Relaxed structures from a DFT study of Cl on O's site in amorphous In-Ga-Zn oxide (In:Ga:Zn = 1:2:1)

They can include metastable forms and reference structures, such as a clean host or a free molecule. Learned potentials proposed many of the starting structures, and made any amorphous part.

A periodic cell (ClGa36In18O98Zn18, charge +1), relaxed in r2SCAN:
171
Lattice="12.8631 0 0 0 12.8631 0 0 0 12.8631" pbc="T T T"
O 5.348 12.437 0.032
In 4.093 1.221 0.119
Zn 0.495 2.245 0.154
Ga 1.946 6.015 0.348
O 9.847 5.024 0.425
O 12.522 9.828 0.39
O 7.16 9.885 0.41
O 3.599 5.16 0.469
In 3.119 9.71 0.468
O 6.754 5.051 0.554
O 11.978 7.16 0.596
O 2.019 7.843 0.595
O 12.101 3.642 0.726
O 8.351 7.378 0.72
O 2.312 2.255 0.811
Ga 10.086 3.116 0.908
Ga 6.617 3.26 1.223
O 4.828 2.809 1.291
In 6.303 8.233 1.267
Ga 0.385 8.432 1.28
O 8.334 2.736 1.588
Ga 3.11 3.736 1.621
Cl 0.135 0.122 1.695
Ga 5.277 11.62 1.659
O 1.495 4.954 1.841
In 10.242 6.889 1.775
O 9.739 11.998 1.789
O 4.816 9.793 1.904
O 3.718 12.66 2.059
O 2.062 10.194 2.219
O 10.722 2.172 2.406
Ga 12.685 4.35 2.376
Ga 10.884 0.373 2.484
O 10.25 8.698 2.897
O 6.393 12.312 2.863
O 6.122 7.25 3.044
O 11.481 5.571 3.113
O 0.24 8.253 3.069
Zn 3.049 1.353 3.262
O 6.585 3.716 3.305
O 8.889 6.275 3.264
Ga 2.794 11.497 3.265
In 8.26 11.602 3.27
Zn 8.366 2.423 3.498
O 3.219 3.309 3.458
Zn 7.032 5.602 3.473
O 0.088 3.244 3.819
Zn 8.608 8.219 3.812
Zn 1.898 8.928 3.781
O 7.28 9.693 3.794
O 1.843 0.042 3.913
Ga 11.675 9.164 3.91
In 5.223 8.978 4.044
O 8.418 0.664 4.221
O 3.445 7.929 4.173
O 11.37 0.488 4.263
Ga 9.863 5.203 4.449
Ga 11.416 2.388 4.469
O 4.122 10.929 4.549
In 5.058 3.321 4.643
O 9.78 3.329 4.637
O 11.996 10.823 4.577
Zn 5.433 12.443 4.555
Zn 1.758 3.898 4.685
Zn 12.647 6.402 4.713
O 4.421 1.224 4.834
O 9.326 10.964 4.992
Zn 0.549 12.229 5.039
O 1.555 5.773 5.094
O 1.681 10.242 5.236
O 8.095 5.177 5.391
Ga 3.146 6.64 5.412
O 12.136 8.153 5.419
O 4.448 5.314 5.48
Ga 10.762 11.984 5.487
O 11.049 5.664 5.779
O 8.936 8.17 5.82
In 7.751 9.97 5.936
O 6.715 11.936 5.935
O 6.167 8.337 5.984
Ga 8.037 0.537 6.053
O 2.119 2.663 6.194
O 7.274 2.277 6.258
O 11.889 2.333 6.299
Ga 3.419 1.333 6.449
Zn 0.212 9.723 6.412
Ga 2.969 10.909 6.409
Zn 8.62 3.617 6.484
In 7.548 6.735 6.589
O 2.306 12.672 6.623
O 9.798 0.296 6.694
Zn 10.658 7.896 6.666
O 12.296 12.311 6.725
O 4.749 3.023 6.752
O 3.381 7.608 7.053
Ga 0.63 2.739 7.216
Ga 4.686 4.822 7.27
O 4.522 10.652 7.391
Ga 11.411 0.986 7.503
Ga 11.195 4.983 7.495
Ga 6.089 1.955 7.721
O 6.337 5.429 7.729
In 5.116 8.72 7.725
O 11.675 9.39 7.673
O 4.622 0.659 7.822
O 0.022 4.341 7.826
O 1.611 10.435 7.852
Ga 6.044 11.792 7.858
O 7.274 0.403 7.981
O 9.739 3.978 8.004
O 7.188 10.162 7.957
Ga 1.022 12.345 8.1
O 11.018 6.695 8.269
O 0.446 1.31 8.37
O 8.293 7.06 8.496
O 3.584 5.287 8.656
Ga 2.789 6.968 8.695
Zn 12.512 7.871 8.849
Zn 8.907 0.344 9.02
O 1.049 6.638 8.971
O 9.667 11.435 9.113
O 10.653 1.346 9.168
O 5.724 2.893 9.242
Ga 11.337 10.461 9.157
Ga 8.49 10.026 9.288
O 5.551 7.719 9.461
O 12.59 11.81 9.474
O 2.385 12.423 9.524
Ga 4.139 0.142 9.636
Ga 9.724 7.165 9.633
In 6.841 6.054 9.675
O 9.991 9.016 9.718
O 5.575 11.887 9.739
O 2.126 3.214 9.805
In 0.758 4.725 9.779
Zn 3.967 3.652 9.9
O 3.056 8.405 9.916
In 9.888 3.211 10.031
In 1.815 10.2 9.954
O 8.19 1.856 10.181
O 12.686 9.29 10.218
Zn 1.75 1.411 10.3
Zn 11.702 0.472 10.512
O 11.698 4.095 10.5
Ga 6.79 3.182 10.698
O 7.419 9.686 10.692
O 8.158 4.519 10.782
O 3.823 1.42 10.931
O 5.431 4.755 10.898
Ga 4.668 8.365 10.915
O 10.895 6.856 11.029
O 8.161 7.071 11.119
O 0.424 0.931 11.619
In 6.338 11.181 11.62
O 0.966 5.494 11.782
In 11.473 8.694 11.821
O 4.554 9.916 11.806
O 2.001 10.837 11.933
O 11.133 12.084 11.921
Ga 8.303 1.32 12.014
Ga 8.226 8.75 12.141
O 8.214 12.365 12.108
O 9.93 2.195 12.176
In 11.755 5.327 12.183
O 6.726 2.293 12.338
O 5.228 7.354 12.423
In 0.226 11.694 12.428
Ga 5.184 5.518 12.541
Ga 8.295 5.725 12.464
O 9.78 9.659 12.507
Ga 9.676 11.467 12.813

A periodic cell (ClGa36In18O98Zn18, charge +1), relaxed in HSE06:
171
Lattice="12.8631 0 0 0 12.8631 0 0 0 12.8631" pbc="T T T"
O 5.362 12.43 0.033
In 4.106 1.209 0.126
Zn 0.494 2.235 0.167
Ga 1.938 6.007 0.345
O 9.84 5.029 0.419
O 12.522 9.815 0.391
O 7.137 9.864 0.392
O 3.589 5.15 0.451
O 6.742 5.058 0.537
In 3.107 9.7 0.462
O 11.953 7.16 0.603
O 2.01 7.834 0.601
O 12.095 3.647 0.722
O 8.351 7.377 0.716
O 2.322 2.238 0.812
Ga 10.071 3.122 0.903
Ga 6.616 3.271 1.204
In 6.286 8.224 1.245
O 4.834 2.808 1.272
Ga 0.371 8.412 1.277
O 8.325 2.772 1.604
Ga 3.109 3.727 1.605
Cl 0.127 0.109 1.707
Ga 5.29 11.606 1.652
O 1.49 4.94 1.83
In 10.225 6.885 1.78
O 9.723 12.004 1.79
O 4.816 9.788 1.893
O 3.742 12.664 2.052
O 2.086 10.207 2.211
O 10.716 2.17 2.385
Ga 12.675 4.352 2.369
Ga 10.872 0.378 2.473
O 10.267 8.687 2.9
O 6.399 12.286 2.863
O 6.112 7.26 3.02
O 11.477 5.574 3.11
O 0.257 8.272 3.065
Zn 3.052 1.347 3.258
O 6.561 3.733 3.321
O 8.89 6.284 3.281
Ga 2.823 11.504 3.254
In 8.262 11.619 3.288
O 3.217 3.306 3.443
Zn 8.351 2.437 3.507
Zn 7.032 5.615 3.467
O 0.074 3.249 3.812
Zn 8.634 8.238 3.831
Zn 1.92 8.945 3.767
O 7.286 9.698 3.813
O 1.851 0.028 3.902
Ga 11.691 9.164 3.905
In 5.239 8.977 4.034
O 8.39 0.676 4.231
O 3.46 7.946 4.196
O 11.341 0.495 4.251
Ga 11.41 2.388 4.464
Ga 9.867 5.21 4.46
O 4.133 10.925 4.536
In 5.032 3.331 4.635
O 9.785 3.339 4.627
O 11.988 10.824 4.571
Zn 5.441 12.445 4.554
Zn 1.755 3.893 4.674
Zn 12.645 6.401 4.718
O 4.421 1.232 4.834
O 9.319 10.985 4.999
Zn 0.567 12.189 5.03
O 1.558 5.773 5.08
O 1.688 10.243 5.245
O 8.115 5.196 5.414
Ga 3.142 6.638 5.405
O 12.138 8.155 5.412
O 4.429 5.306 5.474
Ga 10.767 11.993 5.481
O 11.061 5.655 5.786
O 8.94 8.187 5.84
In 7.752 9.979 5.936
O 6.719 11.942 5.942
O 6.175 8.337 5.988
Ga 8.039 0.536 6.065
O 2.126 2.667 6.2
O 7.305 2.27 6.306
O 11.893 2.321 6.29
Ga 3.424 1.334 6.448
Zn 0.224 9.71 6.419
Ga 2.974 10.912 6.413
Zn 8.633 3.626 6.49
In 7.561 6.749 6.599
O 2.318 12.67 6.623
O 9.8 0.292 6.703
O 4.774 3.031 6.739
Zn 10.671 7.904 6.676
O 12.298 12.309 6.714
O 3.369 7.588 7.059
Ga 0.626 2.73 7.205
Ga 4.691 4.825 7.258
O 4.535 10.634 7.374
Ga 11.424 0.979 7.502
Ga 11.206 4.984 7.504
Ga 6.091 1.949 7.733
O 6.311 5.485 7.727
In 5.093 8.698 7.702
O 11.699 9.372 7.685
O 4.612 0.676 7.831
O 0.021 4.318 7.845
O 7.218 10.172 7.949
O 1.625 10.438 7.859
Ga 6.057 11.771 7.864
O 7.263 0.388 7.999
O 9.762 3.971 8.009
Ga 1.033 12.346 8.1
O 11.017 6.689 8.275
O 0.452 1.304 8.356
O 8.301 7.025 8.504
O 3.583 5.279 8.642
Ga 2.775 6.951 8.698
Zn 12.506 7.846 8.89
Zn 8.923 0.348 8.998
O 1.045 6.607 8.989
O 9.689 11.436 9.125
O 10.671 1.343 9.169
O 5.726 2.901 9.246
Ga 11.344 10.449 9.15
Ga 8.5 10.044 9.289
O 5.547 7.753 9.455
O 12.6 11.793 9.46
O 2.384 12.418 9.523
Ga 4.137 0.127 9.631
Ga 9.722 7.168 9.635
In 6.828 6.08 9.673
O 9.984 9.014 9.697
O 5.56 11.864 9.732
In 0.747 4.703 9.799
O 2.129 3.222 9.883
Zn 3.97 3.677 9.891
O 3.035 8.394 9.914
In 9.896 3.208 10.024
In 1.791 10.196 9.954
O 8.202 1.873 10.167
O 12.671 9.286 10.232
Zn 1.777 1.398 10.338
Zn 11.719 0.445 10.506
O 11.68 4.116 10.506
Ga 6.805 3.202 10.686
O 7.434 9.712 10.693
O 8.161 4.536 10.771
O 3.827 1.375 10.949
O 5.439 4.782 10.885
Ga 4.644 8.369 10.906
O 10.883 6.873 11.039
O 8.14 7.083 11.121
O 0.428 0.914 11.635
In 6.325 11.173 11.614
O 0.94 5.508 11.789
In 11.459 8.701 11.833
O 4.536 9.911 11.809
O 1.973 10.811 11.93
O 11.142 12.083 11.94
Ga 8.301 1.322 11.989
Ga 8.221 8.754 12.137
O 8.212 12.373 12.101
O 9.913 2.204 12.177
In 11.739 5.337 12.186
O 6.743 2.312 12.323
O 5.201 7.356 12.416
Ga 5.173 5.524 12.53
Ga 8.29 5.732 12.454
O 9.771 9.671 12.496
In 0.223 11.685 12.455
Ga 9.67 11.477 12.809

A periodic cell (Ga36In18O99Zn18), relaxed in r2SCAN:
171
Lattice="12.8631 0 0 0 12.8631 0 0 0 12.8631" pbc="T T T"
O 5.767 12.544 0.092
Zn 0.29 2.152 0.184
In 4.128 0.977 0.288
O 3.583 5.085 0.435
O 9.846 5.089 0.417
Ga 1.972 6.037 0.358
In 3.091 9.897 0.549
O 7.036 9.963 0.533
O 6.718 5.07 0.551
O 11.987 7.189 0.634
O 2.05 7.875 0.609
O 12.507 9.87 0.571
O 12.073 3.695 0.699
O 8.284 7.416 0.757
Ga 10.073 3.168 0.91
O 2.158 2.159 1.057
O 4.805 2.73 1.234
Ga 6.592 3.256 1.209
In 6.257 8.117 1.3
Ga 0.437 8.432 1.35
O 12.731 0.436 1.46
Ga 5.617 11.268 1.452
O 3.745 12.09 1.534
O 8.332 2.794 1.578
Ga 3.148 3.672 1.664
O 9.777 12.105 1.739
O 1.497 4.982 1.832
In 10.261 6.862 1.806
O 4.812 9.582 1.958
Ga 11.094 0.411 2.32
Ga 12.718 4.354 2.34
O 1.974 10.209 2.301
O 10.711 2.224 2.404
Zn 1.256 1.437 2.68
O 6.381 12.149 2.825
O 10.255 8.634 2.943
O 6.221 7.223 3.146
O 0.263 8.161 3.134
Ga 2.914 11.597 3.117
O 11.53 5.505 3.163
O 6.578 3.685 3.297
O 8.916 6.217 3.271
In 8.32 11.654 3.262
Zn 8.368 2.439 3.478
O 3.299 3.576 3.479
O 0.231 3.016 3.622
Zn 7.047 5.541 3.566
O 1.833 0.04 3.765
Zn 8.57 8.18 3.809
Zn 1.91 8.968 3.821
O 7.305 9.697 3.829
Ga 11.697 9.164 3.913
In 5.251 8.962 4.074
O 11.399 0.51 4.152
O 8.33 0.696 4.218
O 3.449 7.965 4.243
O 11.973 10.897 4.293
Ga 11.392 2.37 4.39
Ga 9.89 5.205 4.494
O 4.069 10.97 4.516
Zn 5.458 12.447 4.492
In 5.013 3.256 4.611
O 9.788 3.338 4.644
Zn 1.853 3.953 4.663
Zn 12.677 6.475 4.703
O 4.548 1.203 4.91
Zn 0.628 12.021 4.93
O 9.361 10.987 4.98
O 1.546 5.789 5.16
O 1.617 10.201 5.313
O 8.122 5.194 5.444
Ga 10.821 12.016 5.378
O 4.484 5.393 5.517
Ga 3.148 6.663 5.465
O 12.14 8.21 5.462
O 11.086 5.689 5.807
O 8.952 8.171 5.833
In 7.789 9.987 5.939
O 6.736 11.932 5.927
O 6.18 8.346 6.021
Ga 8.038 0.557 6.061
O 11.903 2.349 6.21
O 2.144 2.67 6.151
O 7.302 2.297 6.305
Ga 3.42 1.301 6.366
Ga 2.993 10.906 6.358
Zn 8.652 3.61 6.508
O 2.299 12.654 6.536
O 9.83 0.332 6.622
In 7.561 6.76 6.631
Zn 0.296 9.607 6.603
O 12.308 12.271 6.616
Zn 10.667 7.897 6.704
O 4.775 3.087 6.768
Ga 0.635 2.735 7.136
O 3.354 7.668 7.108
Ga 4.708 4.874 7.274
O 4.544 10.667 7.327
Ga 11.442 0.972 7.445
Ga 11.23 4.995 7.521
Ga 6.059 1.978 7.713
In 5.121 8.75 7.749
O 4.591 0.684 7.824
O 0.043 4.307 7.844
O 6.347 5.482 7.8
O 11.677 9.326 7.756
Ga 6.043 11.813 7.805
O 1.661 10.442 7.891
O 7.271 0.41 7.99
O 9.784 3.968 8.011
O 7.182 10.166 7.971
Ga 1.04 12.357 8.026
O 0.419 1.297 8.263
O 10.974 6.681 8.317
O 8.265 7.198 8.544
O 3.575 5.341 8.662
Ga 2.765 7.035 8.752
Zn 8.926 0.358 9.008
O 1.035 6.613 8.985
Zn 12.452 7.799 9.062
O 9.652 11.43 9.074
O 10.698 1.305 9.156
Ga 11.315 10.45 9.182
O 5.686 2.826 9.302
Ga 8.473 10.023 9.303
O 12.609 11.779 9.368
O 5.491 7.807 9.532
O 2.362 12.475 9.486
Ga 4.125 0.161 9.63
In 6.824 6.17 9.724
Ga 9.708 7.209 9.697
O 5.537 11.869 9.675
In 0.815 4.684 9.791
O 9.973 9.059 9.802
O 2.195 3.179 9.881
Zn 3.996 3.741 9.864
In 9.955 3.19 10.024
O 2.966 8.465 10.005
In 1.696 10.325 10.033
O 8.229 1.914 10.148
O 12.653 9.317 10.298
Zn 1.845 1.387 10.449
Zn 11.779 0.364 10.474
O 11.719 4.146 10.498
Ga 6.827 3.234 10.671
O 8.176 4.583 10.778
O 7.426 9.71 10.758
O 5.453 4.808 10.864
O 10.992 6.963 11.023
Ga 4.572 8.45 10.983
O 3.801 1.226 11.11
O 8.206 7.125 11.161
In 6.36 11.282 11.506
O 0.421 0.919 11.623
O 0.997 5.531 11.774
In 11.468 8.808 11.936
O 4.547 10.019 11.871
O 11.24 11.959 11.893
O 8.336 12.394 11.933
Ga 8.326 1.354 11.984
O 1.9 10.941 12.02
O 9.959 2.22 12.184
In 11.787 5.397 12.168
Ga 8.186 8.81 12.234
O 6.791 2.363 12.314
O 5.203 7.357 12.416
Ga 5.151 5.514 12.519
Ga 8.272 5.736 12.471
O 9.733 9.695 12.631
Ga 9.723 11.531 12.793
In 0.236 11.833 12.839

A periodic cell (ClGa36In18O98Zn18, charge -1), relaxed in r2SCAN:
171
Lattice="12.8631 0 0 0 12.8631 0 0 0 12.8631" pbc="T T T"
In 4.096 1.204 0.147
O 5.301 12.352 0.149
O 9.891 5.134 0.312
Ga 1.954 5.91 0.401
In 3.158 9.589 0.432
O 12.175 3.751 0.545
O 11.976 7.215 0.515
O 12.545 9.836 0.484
O 7.235 9.87 0.465
O 6.815 4.963 0.587
O 3.65 5.165 0.616
O 2.05 7.752 0.605
O 2.318 2.304 0.692
O 8.31 7.352 0.726
Ga 10.121 3.273 0.917
O 4.855 2.796 1.278
Ga 6.676 3.159 1.279
In 6.338 8.244 1.331
Ga 0.437 8.393 1.276
Cl 11.778 1.064 1.351
O 8.425 2.534 1.585
Ga 3.119 3.663 1.677
In 10.265 6.884 1.735
Ga 5.035 11.597 1.809
O 9.708 11.739 1.829
O 1.483 4.833 1.877
O 4.82 9.714 1.956
Ga 1.776 12.125 1.985
O 3.577 12.822 1.99
O 2.15 10.29 2.107
Ga 12.577 4.254 2.365
O 10.716 3.536 2.66
Ga 11.238 12.291 2.698
O 10.201 8.642 2.871
O 11.752 5.832 3.037
O 6.23 12.244 2.969
O 0.391 8.305 3.075
O 6.398 7.276 3.154
O 6.634 3.577 3.267
O 9.021 6.059 3.259
In 8.17 11.605 3.273
O 1.42 0.221 3.526
Zn 3.035 1.24 3.496
Zn 8.425 2.353 3.546
O 3.267 3.238 3.514
Zn 7.143 5.489 3.546
O 12.124 11.01 3.625
Zn 2.083 9.232 3.714
Ga 11.713 9.213 3.704
Zn 8.555 8.07 3.787
O 0.075 3.265 3.941
O 7.327 9.711 3.856
O 11.033 0.565 4.143
Ga 10.264 4.92 4.061
O 3.459 7.938 4.116
In 5.277 8.949 4.134
O 8.267 0.606 4.316
Ga 11.417 2.348 4.557
Zn 12.746 6.604 4.591
In 5.134 3.288 4.685
Zn 1.781 3.957 4.663
Zn 5.357 12.289 4.703
O 4.421 1.145 4.92
O 9.721 3.218 4.862
O 4.277 10.688 4.899
O 9.486 10.923 4.945
Zn 0.746 12.069 4.933
O 1.555 5.822 5.136
O 12.072 8.353 5.31
O 1.595 10.255 5.295
O 7.645 5.056 5.397
Ga 3.15 6.68 5.38
O 4.395 5.291 5.475
Ga 10.634 12.2 5.511
O 11.096 5.578 5.616
O 8.91 8.103 5.783
In 7.849 9.95 5.95
O 6.198 8.322 6.047
O 6.752 11.87 6.04
Ga 7.971 0.54 6.158
O 2.12 2.642 6.156
O 7.211 2.264 6.334
O 11.892 2.052 6.353
Zn 8.562 3.676 6.443
Ga 3.077 10.829 6.364
O 12.277 12.091 6.377
Ga 3.42 1.352 6.522
Zn 0.202 9.731 6.518
O 2.344 12.614 6.528
In 7.517 6.672 6.581
Zn 10.66 7.888 6.56
O 4.716 3.011 6.785
O 9.749 0.281 6.857
O 3.405 7.631 7.049
Ga 0.592 2.684 7.12
Ga 4.64 4.826 7.261
Ga 11.175 4.972 7.363
Ga 11.568 0.701 7.703
O 11.615 9.351 7.66
O 4.472 10.651 7.667
Ga 6.047 1.945 7.792
O 12.855 4.28 7.752
O 6.243 5.455 7.802
In 5.155 8.713 7.772
O 4.564 0.668 7.907
O 1.638 10.402 7.881
O 9.709 4.019 7.973
O 7.213 10.115 7.983
Ga 6.074 11.725 7.953
O 7.226 0.397 8.065
O 11.003 6.684 8.123
Ga 1.184 12.294 8.079
O 0.621 1.257 8.295
O 8.313 6.965 8.477
O 3.503 5.261 8.636
Ga 2.772 6.96 8.665
O 1.02 6.672 8.922
Zn 12.413 7.847 8.967
O 12.279 12.06 8.968
Zn 8.918 0.394 9.052
Ga 11.26 10.484 9.086
O 10.704 1.378 9.247
O 9.592 11.463 9.242
O 5.694 2.888 9.303
Ga 8.446 10.032 9.359
O 5.641 7.703 9.499
Ga 9.769 7.172 9.572
O 9.949 9.023 9.641
O 2.387 12.343 9.563
Ga 4.157 0.071 9.7
In 0.767 4.734 9.692
In 6.882 6.017 9.695
O 5.642 11.894 9.85
O 2.132 3.232 9.878
Zn 3.958 3.703 9.943
O 3.125 8.307 9.943
In 9.91 3.244 9.993
In 1.921 10.094 9.95
O 12.664 9.512 10.126
O 8.209 1.878 10.213
Zn 1.778 1.402 10.263
O 11.688 4.217 10.41
Zn 11.672 0.405 10.604
Ga 6.783 3.15 10.741
O 8.109 4.525 10.791
O 11.226 7.027 10.771
O 7.383 9.652 10.756
O 3.801 1.35 10.96
O 5.403 4.74 10.96
Ga 4.753 8.299 10.951
O 8.359 7.064 11.099
O 0.427 0.958 11.541
O 1.066 5.493 11.736
In 11.578 8.841 11.802
O 4.619 9.85 11.829
In 6.388 11.175 11.76
O 1.975 10.633 11.894
O 11.302 11.886 11.907
Ga 8.385 1.366 12.077
In 11.826 5.445 12.089
O 9.933 2.371 12.155
Ga 8.257 8.721 12.167
O 8.315 12.402 12.16
O 6.748 2.246 12.37
Ga 8.282 5.721 12.457
O 5.332 7.296 12.469
O 9.807 9.634 12.452
Ga 5.213 5.453 12.633
In 0.421 11.816 12.724
Zn 0.579 2.425 12.787
Ga 9.761 11.437 12.82

A periodic cell (ClGa36In18O98Zn18, charge -1), relaxed in HSE06:
171
Lattice="12.8631 0 0 0 12.8631 0 0 0 12.8631" pbc="T T T"
In 4.103 1.194 0.151
O 5.311 12.349 0.151
O 9.878 5.144 0.303
Ga 1.945 5.9 0.393
In 3.143 9.58 0.426
O 7.209 9.847 0.448
O 12.166 3.75 0.544
O 11.956 7.205 0.518
O 12.552 9.809 0.472
O 6.799 4.972 0.565
O 3.637 5.143 0.584
O 2.044 7.74 0.604
O 2.324 2.285 0.688
O 8.308 7.354 0.722
Ga 10.094 3.288 0.917
O 4.856 2.785 1.275
Ga 6.666 3.18 1.273
In 6.326 8.232 1.322
Ga 0.426 8.367 1.27
Cl 11.75 1.071 1.359
O 8.399 2.567 1.602
Ga 3.107 3.653 1.657
In 10.252 6.881 1.735
Ga 5.033 11.583 1.802
O 9.697 11.735 1.839
O 1.474 4.82 1.861
O 4.818 9.707 1.943
Ga 1.77 12.117 1.983
O 3.575 12.808 1.974
O 2.167 10.292 2.1
Ga 12.555 4.259 2.357
O 10.693 3.57 2.646
Ga 11.227 12.295 2.702
O 10.232 8.64 2.863
O 11.747 5.839 3.036
O 6.229 12.213 2.966
O 6.342 7.273 3.131
O 0.403 8.315 3.065
O 6.601 3.608 3.286
O 9.023 6.091 3.273
In 8.167 11.612 3.286
O 1.421 0.203 3.526
Zn 3.034 1.222 3.48
O 3.243 3.228 3.493
Zn 8.407 2.363 3.555
Zn 7.138 5.517 3.577
O 12.108 11.016 3.63
Zn 2.096 9.237 3.707
Ga 11.737 9.214 3.698
Zn 8.614 8.101 3.817
O 0.052 3.265 3.929
O 7.341 9.701 3.864
O 11.019 0.571 4.143
Ga 10.259 4.931 4.063
O 3.468 7.949 4.138
In 5.289 8.943 4.126
O 8.244 0.611 4.319
Ga 11.414 2.348 4.572
Zn 12.736 6.593 4.603
In 5.079 3.294 4.651
Zn 1.76 3.946 4.654
Zn 5.365 12.289 4.701
O 4.41 1.146 4.913
O 9.731 3.222 4.853
O 4.294 10.679 4.898
Zn 0.739 12.058 4.937
O 9.464 10.947 4.954
O 1.558 5.817 5.124
O 12.081 8.357 5.306
O 1.611 10.259 5.3
O 7.71 5.098 5.415
Ga 3.147 6.673 5.369
O 4.387 5.284 5.455
Ga 10.623 12.214 5.512
O 11.113 5.562 5.617
O 8.922 8.134 5.813
In 7.839 9.962 5.95
O 6.753 11.875 6.047
O 6.206 8.329 6.054
Ga 7.97 0.538 6.164
O 2.124 2.646 6.165
O 11.906 2.043 6.354
O 7.252 2.26 6.383
Zn 8.583 3.681 6.447
Ga 3.095 10.837 6.356
O 12.259 12.097 6.376
Ga 3.423 1.354 6.519
Zn 0.233 9.717 6.526
O 2.356 12.611 6.538
In 7.535 6.697 6.594
Zn 10.679 7.912 6.58
O 4.746 3.018 6.753
O 9.743 0.286 6.861
Ga 0.597 2.678 7.129
O 3.398 7.607 7.051
Ga 4.653 4.826 7.236
Ga 11.187 4.977 7.37
Ga 11.593 0.688 7.705
O 11.655 9.337 7.674
O 4.494 10.634 7.651
Ga 6.052 1.94 7.796
O 12.856 4.265 7.77
O 6.218 5.52 7.788
In 5.132 8.689 7.756
O 4.55 0.698 7.918
O 1.659 10.403 7.895
O 9.737 4.012 7.979
O 7.249 10.127 7.979
Ga 6.092 11.7 7.966
O 7.212 0.38 8.08
O 11.004 6.683 8.129
Ga 1.212 12.292 8.095
O 0.631 1.246 8.289
O 8.324 6.925 8.486
O 3.511 5.249 8.609
Ga 2.764 6.936 8.663
O 1.02 6.643 8.941
Zn 8.936 0.395 9.023
Zn 12.411 7.821 9.002
O 12.305 12.046 8.966
Ga 11.281 10.474 9.082
O 10.724 1.368 9.245
O 9.627 11.465 9.245
O 5.707 2.908 9.293
Ga 8.467 10.052 9.362
O 5.649 7.738 9.497
Ga 9.763 7.174 9.577
O 9.951 9.02 9.618
O 2.399 12.337 9.573
Ga 4.162 0.069 9.698
In 0.755 4.714 9.712
In 6.868 6.031 9.688
O 5.63 11.878 9.849
O 2.134 3.239 9.907
Zn 3.964 3.723 9.924
O 3.116 8.292 9.933
In 9.921 3.234 9.985
In 1.911 10.077 9.955
O 12.659 9.499 10.143
O 8.225 1.89 10.2
Zn 1.804 1.401 10.298
O 11.674 4.226 10.417
Zn 11.694 0.383 10.599
Ga 6.799 3.167 10.727
O 8.106 4.544 10.775
O 11.207 7.031 10.784
O 7.406 9.687 10.756
O 5.406 4.769 10.941
Ga 4.737 8.3 10.945
O 3.813 1.33 10.972
O 8.336 7.079 11.098
O 0.434 0.948 11.548
O 1.04 5.501 11.739
In 11.562 8.837 11.81
O 4.599 9.845 11.827
In 6.371 11.165 11.759
O 1.96 10.615 11.888
O 11.304 11.891 11.93
Ga 8.377 1.369 12.058
In 11.812 5.441 12.095
O 9.911 2.382 12.165
Ga 8.251 8.727 12.165
O 8.312 12.411 12.166
O 6.759 2.27 12.353
Ga 8.273 5.731 12.446
O 9.8 9.645 12.442
O 5.305 7.3 12.466
Ga 5.201 5.461 12.617
In 0.414 11.796 12.732
Zn 0.565 2.397 12.817
Ga 9.755 11.446 12.823
